Relaxed structures: Ce(001) on K-ended KMgF3(001) (cubic perovskite structure)

The metal film is strained to fit the substrate, and the learned potential PET-MAD placed it. DFT then relaxed the substrate's upper half and the film's two nearest planes, with the rest of the film rigid.

The interface (32 Ce, 45 F, 15 K and 15 Mg atoms), relaxed in r2SCAN+rVV10:
107
Lattice="3.9621 7.9243 0 -7.9243 3.9621 0 0 0 31.6341" pbc="T T F"
F -3.962 1.981 5.5
F 0 1.981 5.5
F -5.943 3.962 5.5
F -1.981 3.962 5.5
F 1.981 3.962 5.5
F -3.962 5.943 5.5
F 0 5.943 5.5
F -1.981 7.924 5.5
F 1.981 7.924 5.5
F -3.962 9.905 5.5
Mg -1.981 1.981 5.614
Mg -5.943 5.943 5.614
Mg -1.981 5.943 5.614
Mg 1.981 5.943 5.614
Mg -1.981 9.905 5.614
K 0 0 7.5
F -1.981 1.981 7.549
K -3.962 3.962 7.5
K 0 3.962 7.5
F -5.943 5.943 7.549
F -1.981 5.943 7.549
F 1.981 5.943 7.549
K -3.962 7.924 7.5
K 0 7.924 7.5
F -1.981 9.905 7.549
F -3.962 1.981 9.528
Mg -1.981 1.981 9.528
F 0 1.981 9.528
F -5.943 3.962 9.528
F -1.981 3.962 9.528
F 1.981 3.962 9.528
Mg -5.943 5.943 9.528
F -3.962 5.943 9.528
Mg -1.981 5.943 9.528
F 0 5.943 9.528
Mg 1.981 5.943 9.528
F -1.981 7.924 9.528
F 1.981 7.924 9.528
F -3.962 9.905 9.528
Mg -1.981 9.905 9.528
F -1.981 1.979 11.493
K -3.963 3.963 11.482
K 0.008 3.962 11.487
F -5.924 5.928 11.519
F 1.976 5.92 11.521
F -1.969 5.963 11.523
K -3.959 7.919 11.485
K -0.004 7.916 11.489
F -1.995 9.901 11.521
K -3.957 11.873 11.488
Mg -1.979 1.973 13.448
F 0.019 1.965 13.449
F -1.972 3.975 13.443
F 1.984 7.901 13.444
F -0.017 9.895 13.45
F -5.943 3.944 13.524
Mg -5.931 5.92 13.513
F -3.949 5.93 13.493
Mg -1.966 5.948 13.525
F 0.005 5.933 13.536
Mg 1.982 5.924 13.517
F -5.947 7.903 13.497
F -1.971 7.922 13.518
F -3.961 9.896 13.496
Mg -1.989 9.896 13.521
K -3.905 3.888 15.314
K -3.978 7.909 15.304
K -0.088 0.066 15.396
F -1.987 1.991 15.363
K -0.058 3.866 15.373
K 0.112 7.954 15.395
F -5.884 5.913 15.538
F 2.038 5.907 15.531
F -2.008 5.969 15.575
F -2.014 9.868 15.58
Ce -2.058 9.763 18.147
Ce 2.002 5.633 18.212
Ce -5.684 5.856 18.176
Ce -2.052 6.053 18.204
Ce -3.587 3.052 18.858
Ce -0.095 4.134 18.871
Ce -0.105 0.976 19.038
Ce 0.826 7.956 19.162
Ce -2.961 5.28 20.613
Ce -1.615 9.05 20.637
Ce -4.143 7.805 20.74
Ce -5.925 4.04 21.142
Ce 1.001 3.201 21.239
Ce 3.067 7.041 21.157
Ce -2.164 2.091 21.32
Ce -0.008 6.139 21.266
Ce -0.024 1.075 23.611
Ce -3.987 3.056 23.611
Ce -1.015 4.047 23.611
Ce 1.957 5.037 23.611
Ce -4.977 6.028 23.611
Ce -2.006 7.018 23.611
Ce 0.966 8.009 23.611
Ce -2.996 9.99 23.611
Ce -2.006 2.066 25.922
Ce 0.966 3.056 25.922
Ce -5.968 4.047 25.922
Ce -2.996 5.037 25.922
Ce -0.024 6.028 25.922
Ce 2.947 7.018 25.922
Ce -3.987 8.009 25.922
Ce -1.015 8.999 25.922

The strained film alone (32 Ce atoms), relaxed in r2SCAN+rVV10:
32
Lattice="3.9621 7.9243 0 -7.9243 3.9621 0 0 0 31.6341" pbc="T T F"
Ce -1.75 6.899 18.644
Ce 0.227 0.952 18.651
Ce -4.228 3.182 18.662
Ce -0.894 4.293 18.658
Ce 1.718 5.163 18.663
Ce -5.099 5.784 18.662
Ce 0.835 7.759 18.651
Ce -2.871 10.238 18.655
Ce -2.009 2.067 20.972
Ce -4.004 8.003 20.962
Ce 0.984 3.065 21.108
Ce -2.985 5.033 21.109
Ce 2.955 7.028 21.092
Ce -1.019 9.002 21.114
Ce -5.978 4.042 21.295
Ce -0.042 6.021 21.288
Ce -0.024 1.075 23.611
Ce -3.987 3.056 23.611
Ce -1.015 4.047 23.611
Ce 1.957 5.037 23.611
Ce -4.977 6.028 23.611
Ce -2.006 7.018 23.611
Ce 0.966 8.009 23.611
Ce -2.996 9.99 23.611
Ce -2.006 2.066 25.922
Ce 0.966 3.056 25.922
Ce -5.968 4.047 25.922
Ce -2.996 5.037 25.922
Ce -0.024 6.028 25.922
Ce 2.947 7.018 25.922
Ce -3.987 8.009 25.922
Ce -1.015 8.999 25.922

The substrate's slab alone (45 F, 15 K and 15 Mg atoms), relaxed in r2SCAN+rVV10:
75
Lattice="3.9621 7.9243 0 -7.9243 3.9621 0 0 0 31.6341" pbc="T T F"
F -3.962 1.981 5.5
F 0 1.981 5.5
F -5.943 3.962 5.5
F -1.981 3.962 5.5
F 1.981 3.962 5.5
F -3.962 5.943 5.5
F 0 5.943 5.5
F -1.981 7.924 5.5
F 1.981 7.924 5.5
F -3.962 9.905 5.5
Mg -1.981 1.981 5.614
Mg -5.943 5.943 5.614
Mg -1.981 5.943 5.614
Mg 1.981 5.943 5.614
Mg -1.981 9.905 5.614
K 0 0 7.5
F -1.981 1.981 7.549
K -3.962 3.962 7.5
K 0 3.962 7.5
F -5.943 5.943 7.549
F -1.981 5.943 7.549
F 1.981 5.943 7.549
K -3.962 7.924 7.5
K 0 7.924 7.5
F -1.981 9.905 7.549
F -3.962 1.981 9.528
Mg -1.981 1.981 9.528
F 0 1.981 9.528
F -5.943 3.962 9.528
F -1.981 3.962 9.528
F 1.981 3.962 9.528
Mg -5.943 5.943 9.528
F -3.962 5.943 9.528
Mg -1.981 5.943 9.528
F 0 5.943 9.528
Mg 1.981 5.943 9.528
F -1.981 7.924 9.528
F 1.981 7.924 9.528
F -3.962 9.905 9.528
Mg -1.981 9.905 9.528
K 0 0 11.509
F -1.981 1.981 11.509
K -3.962 3.962 11.509
K 0 3.962 11.509
F -5.943 5.943 11.509
F -1.981 5.943 11.509
F 1.981 5.943 11.509
K -3.962 7.924 11.509
K 0 7.924 11.509
F -1.981 9.905 11.509
F -3.962 1.981 13.48
Mg -1.981 1.981 13.509
F 0 1.981 13.48
F -5.943 3.962 13.48
F -1.981 3.962 13.48
F 1.981 3.962 13.48
Mg -5.943 5.943 13.509
F -3.962 5.943 13.48
Mg -1.981 5.943 13.509
F 0 5.943 13.48
Mg 1.981 5.943 13.509
F -1.981 7.924 13.48
F 1.981 7.924 13.48
F -3.962 9.905 13.48
Mg -1.981 9.905 13.509
K 0 0 15.407
K -3.962 3.962 15.407
K 0.001 3.962 15.407
K -3.962 7.924 15.407
K 0 7.924 15.407
F -1.981 1.981 15.475
F -5.943 5.943 15.475
F -1.981 5.943 15.475
F 1.981 5.943 15.475
F -1.981 9.905 15.475

The strained film alone (32 Ce atoms), relaxed in r2SCAN+rVV10:
32
Lattice="3.9621 7.9243 0 -7.9243 3.9621 0 0 0 31.6341" pbc="T T F"
Ce 0.168 0.989 17.371
Ce -3.796 2.972 17.37
Ce -0.824 3.964 17.371
Ce 2.147 4.953 17.37
Ce -4.786 5.942 17.37
Ce -1.813 6.932 17.371
Ce 1.157 7.924 17.37
Ce -2.805 9.907 17.371
Ce -1.801 1.989 19.774
Ce 1.171 2.979 19.773
Ce -5.762 3.969 19.774
Ce -2.791 4.96 19.774
Ce 0.181 5.951 19.775
Ce 3.151 6.941 19.774
Ce -3.782 7.932 19.773
Ce -0.81 8.923 19.773
Ce 0.159 0.984 22.24
Ce -3.803 2.965 22.24
Ce -0.831 3.956 22.24
Ce 2.14 4.946 22.24
Ce -4.793 5.937 22.24
Ce -1.822 6.927 22.24
Ce 1.15 7.918 22.24
Ce -2.812 9.899 22.24
Ce -1.822 1.975 24.55
Ce 1.15 2.965 24.55
Ce -5.784 3.956 24.55
Ce -2.812 4.946 24.55
Ce 0.159 5.937 24.55
Ce 3.131 6.927 24.55
Ce -3.803 7.918 24.55
Ce -0.831 8.908 24.55
